Relaxed structures: Fd-3m MgAl2O4(100) on Fm-3m NaCl(100)

1 cell of MgAl2O4(100) on 2 of NaCl(100), with [01-1] along [001]; the film is strained by −2.6% and −2.6% in the plane and +2.9% along its normal. The learned potential PET-MAD placed the film on the substrate, for up to three pairs of terminations. DFT then relaxed up to 6 Å on each side of the interface, with the rest of the substrate held and the rest of the film rigid, and the same atoms of each slab alone.

The strained slab of Fd-3m MgAl2O4(100) alone (18 Al, 9 Mg and 36 O atoms), relaxed in r2SCAN+rVV10:
63
Lattice="3.9255 3.9255 0 -3.9255 3.9255 0 0 0 33.6" pbc="T T F"
O -0.19 4.868 7.041
O -3.22 3.863 7.634
Al -1.65 4.49 7.673
Mg 0.887 5.801 8.256
O 0.254 2.544 9.319
Al 0.12 0.7 9.36
O -1.829 4.865 9.435
O 2.136 4.616 9.478
Al 2.003 2.769 9.724
O -0.031 6.714 9.765
Mg -0.75 3.679 10.537
O 0.002 0.733 11.437
O 2.116 2.917 11.537
Al 2.09 4.787 11.619
Al 0.117 6.72 11.619
O -1.919 2.718 11.745
O 0.209 4.839 11.762
Mg 1.066 1.771 12.656
O 2.004 4.85 13.549
O 0.21 6.637 13.548
Al -1.837 2.799 13.692
Al 0.126 4.762 13.691
O 0.043 2.888 13.836
O -1.752 4.674 13.835
Mg 3.069 3.779 14.727
O -1.75 2.883 15.623
O 0.037 4.677 15.621
Al 0.125 2.798 15.765
Al -1.839 4.761 15.765
O 0.212 0.92 15.908
O 1.999 2.714 15.908
Mg 1.105 5.742 16.802
O 0.21 2.711 17.694
O -1.921 4.85 17.695
Al 0.126 0.836 17.838
Al 2.088 2.799 17.839
O 2.173 4.674 17.982
O 0.043 6.814 17.982
Mg -0.857 3.779 18.874
O 0.037 0.751 19.768
O 2.175 2.883 19.769
Al 2.087 4.761 19.912
Al 0.125 6.724 19.912
O -1.926 2.714 20.055
O 0.212 4.846 20.054
Mg 1.06 1.856 20.942
O 0.202 6.637 21.836
O 2.005 4.844 21.851
Al -1.841 2.807 21.979
Al 0.151 4.759 21.972
O -1.715 4.736 22.063
O 0.024 2.922 22.16
Mg 2.965 3.672 23.049
O -1.847 2.953 23.831
Al -1.866 4.844 23.875
O -0.025 4.705 24.135
O 0.23 0.823 24.154
Al -0.01 2.798 24.234
O 1.837 2.671 24.277
Mg 1.163 5.956 25.324
Al -0.171 0.623 25.901
O -0.793 2.198 25.966
O 0.229 7.023 26.555
